Relaxed structures from a DFT study of an O vacancy in amorphous In-Ga oxide (In:Ga = 1:5)

They can include metastable forms and reference structures, such as a clean host or a free molecule. Learned potentials proposed many of the starting structures, and made any amorphous part.

A periodic cell (Ga60In12O107, charge +2), relaxed in r2SCAN:
179
Lattice="12.9607 0 0 0 12.9607 0 0 0 12.9607" pbc="T T T"
O 4.65 12.007 0.127
O 0.224 2.271 0.251
O 3.277 4.951 0.299
Ga 5.208 0.886 0.355
Ga 8.18 0.192 0.483
Ga 12.118 3.815 0.467
O 10.521 9.814 0.461
Ga 11.127 11.576 0.744
Ga 2.888 11.881 0.699
O 5.305 2.953 0.817
Ga 4.554 6.174 0.862
O 0.646 4.963 1.009
O 10.859 6.824 0.983
O 7.802 7.207 1.03
O 3.656 7.727 1.081
Ga 9.489 2.969 1.15
O 8.062 4.147 1.24
O 2.682 10.149 1.223
In 12.111 8.644 1.339
O 5.836 9.429 1.327
O 1.056 7.877 1.384
O 8.581 1.511 1.688
O 2.544 2.647 1.659
O 12.556 10.688 1.791
Ga 0.87 1.597 1.869
O 10.836 4.022 1.943
O 7.259 12.38 1.895
O 1.923 12.856 1.903
Ga 6.414 3.728 2.075
O 5.833 5.524 2.11
Ga 4.127 9.398 2.121
O 4.983 0.758 2.219
Ga 1.734 4.232 2.267
Ga 6.536 10.793 2.349
O 10.099 11.891 2.266
Ga 10.41 5.817 2.431
O 12.505 0.461 2.596
Ga 7.25 6.762 2.712
Ga 3.876 2.088 2.763
Ga 2.048 7.364 2.841
Ga 0.583 11.844 2.753
O 2.733 5.586 3.018
O 0.525 3.079 3.109
O 4.858 10.974 3.098
Ga 7.427 0.89 3.222
O 11.118 8.548 3.284
In 9.828 10.134 3.325
O 7.783 9.802 3.357
O 8.865 6.093 3.482
O 3.388 8.478 3.54
O 6.901 2.729 3.563
O 11.726 5.764 3.697
In 10.853 0.198 3.802
O 4.47 3.489 3.817
O 6.321 7.468 4.121
Ga 4.506 12.527 4.102
O 3.246 1.068 4.21
O 8.934 0.762 4.252
In 11.922 3.701 4.302
O 0.882 7.386 4.257
O 0.657 11.461 4.548
O 6.239 0.16 4.618
Ga 3.672 5.068 4.573
Ga 11.937 7.421 4.569
O 9.93 3.833 4.959
Ga 7.059 9.362 5.064
O 10.725 11.236 5.058
O 11.426 1.607 5.237
Ga 5.955 3.157 5.176
Ga 9.493 5.567 5.259
Ga 3.964 8.383 5.278
O 2.492 3.98 5.61
O 5.459 4.995 5.576
Ga 12.402 10.495 5.615
O 3.727 11.764 5.574
Ga 3.097 2.216 5.669
O 3.479 6.595 5.687
Ga 6.693 6.609 5.743
O 5.358 9.447 5.772
In 9.214 2.007 5.901
O 10.722 6.763 5.923
O 12.529 8.704 5.931
O 7.825 10.879 5.852
Ga 1.358 7.824 6.01
O 7.984 8.028 5.952
In 1.852 12.229 6.236
Ga 6.977 12.505 6.218
O 12.742 3.789 6.263
O 4.787 2.305 6.443
O 7.349 2.815 6.442
O 8.034 5.501 6.424
O 2.611 9.083 6.364
Ga 9.501 11.44 6.618
O 2.041 1.273 6.791
O 8.598 0.135 6.874
Ga 11.99 2.254 6.907
O 0.66 6.401 6.93
Ga 1.324 4.661 6.996
O 0.207 11.171 7.144
Ga 4.493 5.644 7.234
O 5.684 7.039 7.259
O 9.88 9.65 7.277
In 4.339 10.646 7.285
Ga 7.498 4.204 7.638
Ga 8.705 8.315 7.581
O 5.799 12.223 7.627
O 10.317 2.409 7.663
In 11.726 7.044 7.755
O 12.827 1.045 7.968
O 2.993 5.108 8.08
O 2.608 11.478 8.145
O 10.72 11.8 8.053
Ga 5.003 2.587 8.277
O 5.727 4.341 8.314
Ga 1.202 10.356 8.543
Ga 1.537 1.758 8.55
O 1.019 3.619 8.618
O 9.671 7.095 8.584
O 7.44 9.057 8.741
O 12.185 8.869 8.801
Ga 10.857 10.095 8.79
Ga 5.937 7.916 8.881
O 4.716 9.381 8.909
Ga 12.097 12.646 8.88
O 8.762 4.228 9.003
O 3.36 2.337 9.085
O 1.796 8.777 9.3
O 6.158 1.659 9.431
Ga 9.959 2.752 9.419
Ga 6.098 12.751 9.355
O 12.456 6.134 9.512
Ga 2.759 4.104 9.631
Ga 8.769 5.976 9.711
O 7.002 6.476 9.775
O 4.513 6.965 9.812
O 0.095 11.306 9.802
Ga 3.467 8.496 9.995
O 7.704 11.974 9.966
O 11.634 3.009 10.144
Ga 12.785 4.443 10.136
O 10.997 0.376 10.198
O 1.347 1.03 10.245
Ga 7.785 10.071 10.27
O 9.844 10.414 10.327
O 4.515 12.372 10.317
O 8.779 1.702 10.423
Ga 5.565 5.499 10.539
In 0.232 7.968 10.5
Ga 9.294 12.778 10.619
O 4.228 4.24 10.813
Ga 2.987 0.506 10.869
Ga 7.11 2.31 10.954
O 1.515 4.355 11.01
O 6.822 4.074 11.32
O 6.218 10.042 11.345
O 9.307 5.74 11.46
O 11.314 7.935 11.477
O 8.344 8.685 11.507
Ga 4.626 10.924 11.522
O 3.524 9.415 11.616
Ga 0.541 11.299 11.622
In 12.047 1.417 11.673
O 1.791 7.171 11.749
Ga 10.054 9.227 11.775
O 2.216 12.06 11.929
O 12.14 5.017 11.958
O 0.597 9.532 12.107
O 3.832 1.596 12.15
Ga 10.895 6.31 12.17
O 6.826 0.998 12.343
O 5.746 6.436 12.328
O 9.44 12.363 12.446
Ga 4.018 3.417 12.493
Ga 1.591 5.507 12.467
O 12.292 12.38 12.515
O 10.62 2.667 12.729
In 7.665 5.479 12.701
In 6.636 8.441 12.676
Ga 2.18 8.697 12.936

A periodic cell (Ga60In12O107, charge +2), relaxed in HSE06:
179
Lattice="12.9607 0 0 0 12.9607 0 0 0 12.9607" pbc="T T T"
O 4.638 12.017 0.119
O 0.129 2.257 0.266
O 3.284 4.949 0.278
Ga 5.197 0.895 0.352
Ga 8.171 0.208 0.487
Ga 12.082 3.835 0.462
O 10.564 9.815 0.454
Ga 2.884 11.883 0.714
O 5.274 2.954 0.82
Ga 11.166 11.552 0.794
Ga 4.546 6.181 0.851
O 0.64 4.954 0.974
O 10.88 6.84 0.983
O 7.804 7.176 1.034
O 3.665 7.739 1.049
Ga 9.442 2.995 1.189
O 2.695 10.149 1.218
O 7.993 4.132 1.269
O 5.856 9.432 1.33
O 1.057 7.893 1.395
In 12.116 8.644 1.369
O 8.607 1.494 1.712
O 2.494 2.639 1.674
O 12.586 10.678 1.817
Ga 0.832 1.599 1.866
O 10.804 4.059 1.92
O 7.261 12.385 1.901
O 1.909 12.858 1.908
Ga 6.333 3.73 2.116
O 5.808 5.541 2.112
Ga 4.136 9.39 2.105
O 4.942 0.752 2.203
Ga 1.695 4.232 2.258
O 10.124 11.866 2.299
Ga 10.42 5.844 2.432
Ga 6.541 10.797 2.358
O 12.499 0.448 2.616
Ga 3.848 2.087 2.749
Ga 7.254 6.738 2.713
Ga 0.595 11.849 2.776
Ga 2.035 7.367 2.851
O 2.69 5.579 3.015
O 0.471 3.096 3.089
O 4.859 10.974 3.085
Ga 7.457 0.884 3.233
O 11.102 8.55 3.293
O 7.788 9.819 3.376
In 9.824 10.135 3.369
O 8.877 6.093 3.482
O 3.403 8.457 3.518
O 6.894 2.706 3.564
O 4.502 3.514 3.736
O 11.718 5.771 3.71
In 10.86 0.195 3.824
O 6.354 7.458 4.125
Ga 4.523 12.532 4.087
O 3.272 1.081 4.214
O 8.956 0.77 4.268
In 11.925 3.718 4.325
O 0.87 7.405 4.26
Ga 3.683 5.051 4.536
O 6.261 0.136 4.607
Ga 11.929 7.43 4.581
O 0.665 11.474 4.564
O 9.947 3.836 4.97
Ga 7.067 9.358 5.075
O 10.733 11.236 5.076
O 11.428 1.607 5.247
Ga 5.979 3.148 5.174
Ga 9.506 5.57 5.253
Ga 3.964 8.361 5.26
O 2.529 3.968 5.61
O 5.478 4.972 5.55
O 3.52 6.569 5.647
Ga 12.415 10.515 5.634
O 3.745 11.765 5.558
Ga 3.111 2.202 5.681
Ga 6.702 6.608 5.746
O 5.357 9.428 5.753
In 9.234 2.008 5.911
O 10.733 6.758 5.936
O 12.52 8.724 5.923
O 7.838 10.875 5.859
Ga 1.326 7.847 6.014
O 7.98 8.033 5.978
In 1.882 12.215 6.236
Ga 6.994 12.498 6.213
O 12.771 3.777 6.254
O 2.619 9.057 6.34
O 4.815 2.285 6.415
O 7.375 2.814 6.438
O 8.043 5.497 6.403
Ga 9.511 11.439 6.637
O 2.042 1.254 6.776
O 8.611 0.129 6.874
Ga 12.006 2.253 6.909
O 0.65 6.405 6.917
Ga 1.338 4.673 6.99
O 0.253 11.165 7.148
Ga 4.497 5.62 7.189
O 5.685 7.016 7.256
O 9.86 9.663 7.311
In 4.364 10.637 7.257
Ga 7.51 4.211 7.622
Ga 8.704 8.315 7.604
O 5.815 12.21 7.618
O 10.333 2.427 7.66
In 11.719 7.022 7.776
O 12.835 1.061 7.983
O 10.773 11.792 8.039
O 2.99 5.153 8.064
O 2.651 11.464 8.125
Ga 5.031 2.59 8.25
O 5.737 4.332 8.264
Ga 1.571 1.764 8.532
O 1.024 3.625 8.607
O 9.659 7.071 8.582
Ga 1.235 10.387 8.562
O 12.163 8.842 8.807
O 7.438 9.031 8.771
Ga 10.872 10.099 8.796
Ga 5.926 7.903 8.872
O 4.715 9.371 8.874
Ga 12.11 12.668 8.901
O 3.377 2.411 9.007
O 8.758 4.229 9
O 1.789 8.795 9.304
Ga 6.091 12.738 9.346
O 6.147 1.644 9.428
Ga 9.954 2.759 9.411
O 12.463 6.12 9.512
Ga 2.761 4.13 9.602
Ga 8.755 5.969 9.722
O 6.99 6.46 9.767
O 4.516 6.993 9.841
O 0.102 11.315 9.808
Ga 3.468 8.522 9.981
O 7.688 11.957 9.971
Ga 12.779 4.426 10.142
O 10.978 0.358 10.208
O 1.438 0.979 10.175
O 11.615 2.999 10.169
Ga 7.778 10.058 10.286
O 9.845 10.418 10.323
O 4.53 12.348 10.328
O 8.768 1.696 10.399
In 0.23 7.97 10.495
Ga 5.556 5.53 10.563
Ga 9.268 12.768 10.617
O 4.227 4.264 10.796
Ga 3.01 0.465 10.885
Ga 7.106 2.305 10.945
O 1.517 4.368 10.989
O 6.81 4.062 11.327
O 6.21 10.005 11.354
O 9.279 5.767 11.478
O 11.306 7.933 11.454
O 8.36 8.723 11.546
Ga 4.64 10.91 11.542
O 3.5 9.438 11.598
Ga 0.533 11.312 11.631
In 11.88 1.409 11.75
O 1.763 7.177 11.758
Ga 10.079 9.245 11.771
O 12.101 5.011 11.95
O 2.196 12.073 11.96
O 3.844 1.604 12.129
O 0.595 9.543 12.098
Ga 10.882 6.324 12.169
O 5.763 6.436 12.339
O 6.822 1.019 12.357
O 9.42 12.392 12.44
Ga 4.035 3.424 12.46
Ga 1.603 5.504 12.451
O 12.267 12.378 12.529
O 10.534 2.705 12.737
In 7.654 5.445 12.715
In 6.667 8.432 12.699
Ga 2.17 8.706 12.931

A periodic cell (Ga60In12O107, charge +2), relaxed in r2SCAN:
179
Lattice="12.9607 0 0 0 12.9607 0 0 0 12.9607" pbc="T T T"
In 7.471 5.407 0.067
Ga 5.335 0.873 0.183
O 3.499 4.87 0.155
O 12.771 2.327 0.336
O 10.552 9.734 0.402
Ga 8.505 0.565 0.493
Ga 12.291 4.082 0.592
Ga 10.979 11.514 0.732
Ga 4.556 6.223 0.833
O 0.833 5.107 0.907
Ga 3.006 12.104 0.907
O 5.215 2.721 1.025
O 10.965 6.865 0.973
O 3.744 7.819 0.994
O 7.875 7.258 1.091
O 2.849 10.277 1.176
Ga 9.443 2.982 1.327
In 12.18 8.668 1.315
O 7.903 3.921 1.396
O 1.155 8.006 1.432
O 5.95 9.536 1.377
O 2.319 2.635 1.623
Ga 5.971 11.371 1.594
O 4.235 0.44 1.651
O 10.771 4.187 1.694
O 5.882 5.489 1.822
O 7.079 12.809 1.759
Ga 0.674 1.604 1.859
O 12.358 10.689 1.935
O 1.63 12.872 1.898
Ga 4.187 9.393 2.133
O 9.026 1.401 2.18
Ga 6.19 3.737 2.295
Ga 1.714 4.254 2.276
O 9.909 11.757 2.273
Ga 3.823 2.064 2.465
Ga 10.483 5.953 2.46
O 12.315 0.517 2.677
Ga 0.391 11.89 2.831
O 0.307 3.211 2.947
O 2.768 5.607 2.925
Ga 2.067 7.386 2.881
Ga 7.628 7.388 2.896
O 4.778 11.117 2.978
Ga 7.471 0.858 3.337
O 11.2 8.394 3.275
O 8.05 9.171 3.431
In 9.924 10.014 3.384
O 4.521 3.522 3.497
O 8.977 6.191 3.533
O 3.446 8.466 3.532
In 10.571 0.258 3.669
O 6.89 2.633 3.671
O 11.793 5.683 3.701
O 3.401 1.113 4.074
O 6.236 7.297 4.108
Ga 4.441 12.475 4.195
O 0.938 7.324 4.304
In 11.858 3.647 4.359
Ga 3.742 4.997 4.447
O 6.161 0.126 4.624
O 8.755 0.489 4.575
Ga 12.002 7.338 4.614
O 0.614 11.444 4.595
O 9.852 3.77 4.919
Ga 7.121 9.332 5.069
O 10.724 11.161 5.082
O 11.317 1.541 5.258
Ga 6.033 3.041 5.276
Ga 9.497 5.523 5.274
Ga 4.078 8.265 5.256
O 2.513 3.917 5.452
O 5.472 4.851 5.51
Ga 3.103 2.16 5.576
O 3.53 6.487 5.588
O 3.587 11.715 5.566
Ga 6.691 6.51 5.707
O 5.39 9.478 5.675
Ga 12.382 10.446 5.652
O 7.9 10.883 5.686
In 9.22 1.921 6.032
O 10.764 6.668 5.963
O 7.945 7.941 5.994
O 12.559 8.65 5.958
Ga 1.393 7.792 6.059
O 12.791 3.67 6.226
Ga 7.027 12.463 6.173
In 1.747 12.214 6.29
O 4.774 2.215 6.396
O 8.032 5.421 6.43
O 2.736 8.953 6.38
O 7.372 2.728 6.577
Ga 9.523 11.4 6.626
O 1.981 1.28 6.688
Ga 12.017 2.154 6.899
Ga 1.332 4.595 6.933
O 0.649 6.334 6.906
O 8.571 0.027 7.073
Ga 4.473 5.551 7.144
O 5.61 7.001 7.166
In 4.293 10.609 7.214
O 0.206 11.065 7.196
O 9.824 9.602 7.307
O 5.794 12.162 7.544
Ga 8.71 8.203 7.602
O 10.375 2.495 7.684
Ga 7.492 4.191 7.703
In 11.732 6.964 7.812
O 12.833 0.949 7.975
O 2.946 5.045 7.968
O 10.792 11.747 8.051
Ga 5.003 2.555 8.235
O 5.688 4.302 8.207
O 2.606 11.476 8.152
Ga 1.562 1.702 8.51
O 0.968 3.552 8.601
O 9.636 6.978 8.64
Ga 1.208 10.387 8.631
O 7.41 8.986 8.688
Ga 5.872 7.916 8.769
O 4.687 9.401 8.848
Ga 10.842 10.052 8.783
O 12.121 8.792 8.861
O 3.353 2.354 8.99
Ga 12.103 12.612 8.993
O 8.653 4.163 9.158
O 1.73 8.744 9.269
Ga 6.107 12.709 9.263
O 6.134 1.622 9.394
Ga 9.915 2.696 9.428
O 12.475 6.06 9.546
Ga 2.686 4.077 9.55
O 6.918 6.396 9.651
O 4.436 7.021 9.718
Ga 8.684 5.953 9.836
Ga 3.415 8.536 9.932
O 0.14 11.308 9.92
O 7.63 11.871 9.974
O 1.477 0.897 10.144
O 10.926 0.291 10.249
Ga 12.712 4.366 10.208
Ga 7.74 9.972 10.228
O 8.707 1.574 10.255
O 11.523 2.939 10.29
O 9.813 10.418 10.309
O 4.549 12.31 10.262
Ga 5.454 5.683 10.546
O 4.176 4.375 10.635
In 0.217 7.934 10.551
Ga 9.228 12.621 10.623
Ga 3.089 0.498 10.833
Ga 7.131 2.28 10.91
O 1.476 4.341 10.981
O 6.162 9.827 11.241
O 11.251 7.84 11.408
Ga 4.66 10.848 11.42
O 8.364 8.622 11.453
O 3.426 9.485 11.518
O 6.459 3.885 11.621
O 9.079 5.701 11.629
Ga 10.062 9.195 11.722
O 1.843 7.207 11.755
Ga 0.63 11.406 11.757
In 11.592 1.385 11.885
O 4.141 1.659 11.883
O 11.917 4.922 11.968
O 2.336 12.198 12.095
Ga 10.739 6.282 12.2
O 0.601 9.589 12.184
Ga 4.534 3.468 12.267
O 5.774 6.532 12.264
O 7.004 1.094 12.363
Ga 1.884 5.485 12.36
O 9.379 12.231 12.489
O 12.249 12.389 12.617
In 6.724 8.46 12.736
O 9.762 2.006 12.769
Ga 2.233 8.795 12.943
O 5.029 11.858 12.958

A periodic cell (Ga60In12O107, charge +2), relaxed in HSE06:
179
Lattice="12.9607 0 0 0 12.9607 0 0 0 12.9607" pbc="T T T"
O 3.499 4.88 0.129
In 7.463 5.409 0.077
Ga 5.317 0.878 0.167
O 12.746 2.32 0.334
O 10.585 9.739 0.4
Ga 8.495 0.558 0.5
Ga 12.279 4.076 0.58
Ga 11.006 11.509 0.748
Ga 4.55 6.229 0.818
O 0.826 5.09 0.886
Ga 2.984 12.11 0.916
O 5.198 2.716 1.012
O 10.966 6.872 0.984
O 3.738 7.822 0.976
O 7.855 7.251 1.103
O 2.851 10.282 1.16
Ga 9.422 2.985 1.323
O 7.886 3.922 1.397
O 1.145 8.019 1.436
In 12.173 8.674 1.353
O 5.941 9.549 1.375
O 4.219 0.444 1.628
O 2.294 2.631 1.643
Ga 5.953 11.383 1.592
O 10.752 4.191 1.669
O 5.865 5.481 1.803
O 7.09 12.793 1.776
Ga 0.654 1.608 1.857
O 12.4 10.697 1.916
O 1.621 12.882 1.913
Ga 4.178 9.392 2.115
O 9.021 1.402 2.176
Ga 6.16 3.733 2.286
Ga 1.691 4.254 2.27
O 9.945 11.746 2.294
Ga 3.81 2.061 2.455
Ga 10.488 5.936 2.454
O 12.312 0.519 2.689
Ga 0.389 11.899 2.845
O 0.273 3.224 2.933
O 2.726 5.605 2.934
Ga 2.052 7.39 2.882
Ga 7.648 7.387 2.907
O 4.755 11.13 2.965
Ga 7.465 0.853 3.343
O 11.201 8.43 3.294
In 9.911 10.027 3.422
O 4.495 3.538 3.456
O 8.996 6.194 3.534
O 3.446 8.458 3.512
O 8.059 9.164 3.45
In 10.562 0.285 3.655
O 6.848 2.615 3.662
O 11.782 5.689 3.709
O 3.435 1.116 4.075
O 6.262 7.285 4.112
Ga 4.454 12.471 4.2
O 0.923 7.34 4.304
In 11.869 3.661 4.376
Ga 3.734 4.987 4.431
O 6.178 0.096 4.63
O 8.765 0.512 4.569
Ga 11.99 7.349 4.618
O 0.615 11.454 4.603
O 9.874 3.776 4.932
Ga 7.121 9.318 5.082
O 10.726 11.15 5.098
Ga 4.062 8.26 5.24
O 11.316 1.544 5.259
Ga 6.058 3.04 5.289
Ga 9.508 5.526 5.273
O 2.534 3.906 5.468
O 5.478 4.833 5.496
Ga 3.123 2.152 5.581
O 3.561 6.475 5.564
O 3.6 11.713 5.57
Ga 6.691 6.506 5.713
O 5.384 9.458 5.667
Ga 12.389 10.457 5.66
O 7.907 10.869 5.687
In 9.238 1.915 6.037
O 10.772 6.667 5.973
O 7.935 7.94 6.023
O 12.553 8.662 5.955
Ga 1.365 7.805 6.059
O 12.808 3.658 6.222
Ga 7.038 12.443 6.179
In 1.765 12.204 6.29
O 4.798 2.199 6.391
O 8.035 5.413 6.412
O 2.729 8.937 6.362
O 7.401 2.73 6.571
Ga 9.531 11.389 6.633
O 1.996 1.263 6.68
Ga 12.023 2.15 6.896
Ga 1.339 4.602 6.936
O 0.642 6.336 6.901
O 8.585 0.015 7.057
Ga 4.478 5.53 7.117
O 5.616 6.974 7.176
In 4.305 10.601 7.202
O 0.233 11.064 7.191
O 9.804 9.607 7.336
Ga 8.705 8.202 7.626
O 5.813 12.138 7.552
O 10.384 2.48 7.687
Ga 7.503 4.195 7.694
In 11.727 6.953 7.823
O 12.841 0.959 7.979
O 2.95 5.073 7.963
O 10.82 11.734 8.043
O 2.627 11.462 8.137
Ga 5.018 2.547 8.23
O 5.699 4.283 8.176
Ga 1.58 1.711 8.496
O 0.98 3.556 8.59
O 9.626 6.961 8.642
Ga 1.221 10.407 8.639
O 7.41 8.963 8.726
Ga 5.866 7.905 8.768
O 4.686 9.389 8.821
Ga 10.846 10.05 8.791
O 12.105 8.775 8.864
O 3.36 2.389 8.953
Ga 12.102 12.625 8.992
O 8.665 4.163 9.146
O 1.723 8.763 9.276
Ga 6.105 12.694 9.27
O 6.132 1.604 9.398
Ga 9.916 2.692 9.427
Ga 2.696 4.092 9.535
O 12.474 6.058 9.544
O 6.912 6.375 9.654
O 4.439 7.047 9.744
Ga 8.677 5.941 9.843
Ga 3.414 8.558 9.92
O 0.147 11.327 9.915
O 7.63 11.865 9.988
O 1.517 0.89 10.114
O 10.918 0.294 10.247
Ga 12.709 4.37 10.211
Ga 7.736 9.97 10.249
O 8.705 1.578 10.261
O 11.518 2.943 10.298
O 9.821 10.418 10.313
O 4.553 12.296 10.271
In 0.212 7.939 10.548
O 4.187 4.384 10.623
Ga 5.444 5.707 10.561
Ga 9.226 12.62 10.637
Ga 3.096 0.482 10.841
Ga 7.126 2.267 10.918
O 1.478 4.356 10.961
O 6.154 9.812 11.249
O 11.248 7.841 11.407
Ga 4.665 10.841 11.435
O 8.369 8.667 11.499
O 3.417 9.496 11.508
O 6.458 3.867 11.632
O 9.069 5.721 11.641
Ga 10.079 9.207 11.727
O 1.815 7.208 11.76
Ga 0.625 11.412 11.754
In 11.562 1.382 11.89
O 4.143 1.665 11.863
O 11.899 4.924 11.966
O 2.323 12.213 12.106
Ga 10.735 6.292 12.21
O 0.609 9.6 12.159
Ga 4.541 3.473 12.252
Ga 1.878 5.486 12.349
O 5.786 6.539 12.27
O 6.997 1.088 12.373
O 9.383 12.24 12.496
O 12.241 12.396 12.607
O 9.748 2.004 12.774
In 6.729 8.467 12.755
Ga 2.219 8.799 12.933
O 5.038 11.866 12.954

A periodic cell (Ga60In12O107, charge +2), relaxed in r2SCAN:
179
Lattice="12.9607 0 0 0 12.9607 0 0 0 12.9607" pbc="T T T"
Ga 5.307 1.108 0.315
O 0.279 2.27 0.252
O 3.268 4.978 0.282
O 4.75 12.22 0.306
Ga 8.255 0.196 0.51
Ga 12.159 3.811 0.476
O 10.599 9.804 0.473
O 5.365 3.049 0.734
Ga 2.952 11.887 0.665
Ga 11.209 11.556 0.768
Ga 4.589 6.176 0.857
O 0.69 4.95 1
O 10.883 6.829 1.032
O 7.777 7.34 1.076
O 3.666 7.725 1.087
Ga 9.517 2.978 1.16
O 2.714 10.149 1.164
O 8.113 4.156 1.256
O 1.092 7.823 1.334
In 12.158 8.639 1.395
O 5.783 9.614 1.366
O 8.633 1.511 1.717
O 2.649 2.609 1.674
Ga 5.804 11.45 1.661
O 12.66 10.683 1.769
Ga 0.915 1.572 1.868
O 7.367 12.296 1.897
O 1.95 12.855 1.871
O 10.885 4.012 1.967
O 5.838 5.535 2.013
Ga 6.446 3.813 2.108
Ga 4.105 9.376 2.144
O 5.366 0.979 2.238
Ga 1.803 4.2 2.238
O 10.148 11.836 2.275
Ga 10.48 5.801 2.48
O 12.526 0.45 2.615
Ga 3.99 2.071 2.792
Ga 2.095 7.332 2.816
Ga 0.63 11.851 2.776
Ga 7.584 7.344 2.891
O 2.763 5.561 3.022
O 4.56 11.192 2.991
O 0.584 3.059 3.091
Ga 7.33 0.927 3.194
O 11.254 8.589 3.335
O 8.026 9.155 3.4
In 9.824 10.095 3.351
O 8.973 6.199 3.531
O 6.962 2.828 3.612
O 3.407 8.475 3.56
O 11.83 5.745 3.711
In 10.808 0.198 3.768
O 4.489 3.48 3.878
O 8.871 0.759 4.235
O 3.309 1.049 4.202
O 0.954 7.409 4.246
O 6.242 7.407 4.19
In 11.957 3.675 4.286
Ga 4.471 12.49 4.291
Ga 3.682 5.058 4.593
Ga 12.017 7.403 4.589
O 0.72 11.441 4.566
O 6.196 0.173 4.669
O 9.959 3.848 4.96
Ga 7.112 9.332 5.045
O 10.778 11.217 5.054
O 11.405 1.586 5.214
Ga 5.994 3.183 5.215
Ga 9.516 5.578 5.287
Ga 4.078 8.346 5.267
O 2.502 3.959 5.619
Ga 12.449 10.446 5.582
O 7.935 10.905 5.599
Ga 3.139 2.211 5.669
O 5.444 4.995 5.661
O 3.457 6.592 5.683
O 5.396 9.535 5.724
O 3.687 11.765 5.724
Ga 6.68 6.589 5.795
In 9.207 2.006 5.872
O 10.757 6.77 5.929
Ga 1.483 7.758 6.007
O 12.613 8.665 5.969
O 7.931 8.012 6.059
Ga 7.018 12.443 6.18
O 12.763 3.73 6.252
In 1.806 12.22 6.341
O 8.046 5.492 6.443
O 2.731 9.033 6.399
O 4.818 2.302 6.465
O 7.372 2.816 6.499
Ga 9.552 11.436 6.579
O 2.087 1.266 6.8
O 8.615 0.094 6.868
Ga 11.991 2.205 6.889
O 0.682 6.364 6.9
Ga 1.323 4.623 6.991
O 0.2 11.112 7.155
Ga 4.49 5.661 7.283
O 5.608 7.123 7.271
O 9.82 9.668 7.308
In 4.309 10.565 7.324
O 10.326 2.388 7.649
O 5.886 12.092 7.632
Ga 7.54 4.212 7.681
In 11.762 7.071 7.735
Ga 8.676 8.313 7.661
O 12.862 0.999 7.939
O 2.983 5.103 8.088
O 10.74 11.806 8.056
O 2.585 11.376 8.235
Ga 5.034 2.599 8.291
O 5.761 4.357 8.366
Ga 1.557 1.752 8.553
O 1.028 3.6 8.621
O 9.692 7.122 8.639
Ga 1.156 10.249 8.559
O 12.177 8.899 8.802
O 7.386 9.091 8.786
Ga 10.832 10.108 8.797
Ga 5.911 7.922 8.94
Ga 12.132 12.62 8.892
O 8.816 4.255 9.033
O 3.387 2.337 9.085
O 4.631 9.419 9.122
O 1.742 8.62 9.242
Ga 6.179 12.768 9.317
O 6.198 1.668 9.435
Ga 10.003 2.766 9.403
O 12.461 6.134 9.496
Ga 2.771 4.089 9.63
O 7.019 6.489 9.73
O 4.511 6.858 9.748
Ga 8.792 5.997 9.777
O 0.111 11.271 9.82
O 7.758 11.995 9.976
Ga 12.792 4.451 10.137
O 11.048 0.37 10.207
O 1.396 0.994 10.233
O 11.666 3.006 10.151
Ga 3.229 8.083 10.154
O 4.558 12.339 10.247
Ga 7.81 10.095 10.313
O 8.831 1.72 10.405
O 9.854 10.401 10.351
Ga 5.646 5.441 10.521
In 0.156 7.962 10.512
Ga 9.335 12.803 10.634
Ga 4.561 10.537 10.728
O 4.241 4.256 10.802
Ga 3.045 0.478 10.856
Ga 7.18 2.354 10.951
O 1.522 4.358 11.002
O 6.877 4.117 11.325
O 6.218 10.11 11.359
O 9.252 5.78 11.549
O 11.271 7.903 11.48
O 1.892 7.162 11.631
O 8.325 8.74 11.575
O 3.497 9.28 11.553
Ga 0.593 11.293 11.625
In 12.074 1.409 11.695
Ga 10.053 9.227 11.814
O 2.299 12.019 11.898
O 12.151 5.042 11.97
O 3.874 1.629 12.097
O 0.625 9.506 12.075
Ga 10.866 6.296 12.229
O 6.93 1.055 12.336
O 5.749 6.516 12.284
Ga 1.61 5.516 12.45
Ga 4.011 3.457 12.473
O 9.511 12.387 12.452
O 12.358 12.377 12.527
O 10.668 2.671 12.749
In 7.603 5.568 12.843
In 6.596 8.55 12.752
Ga 2.197 8.711 12.938
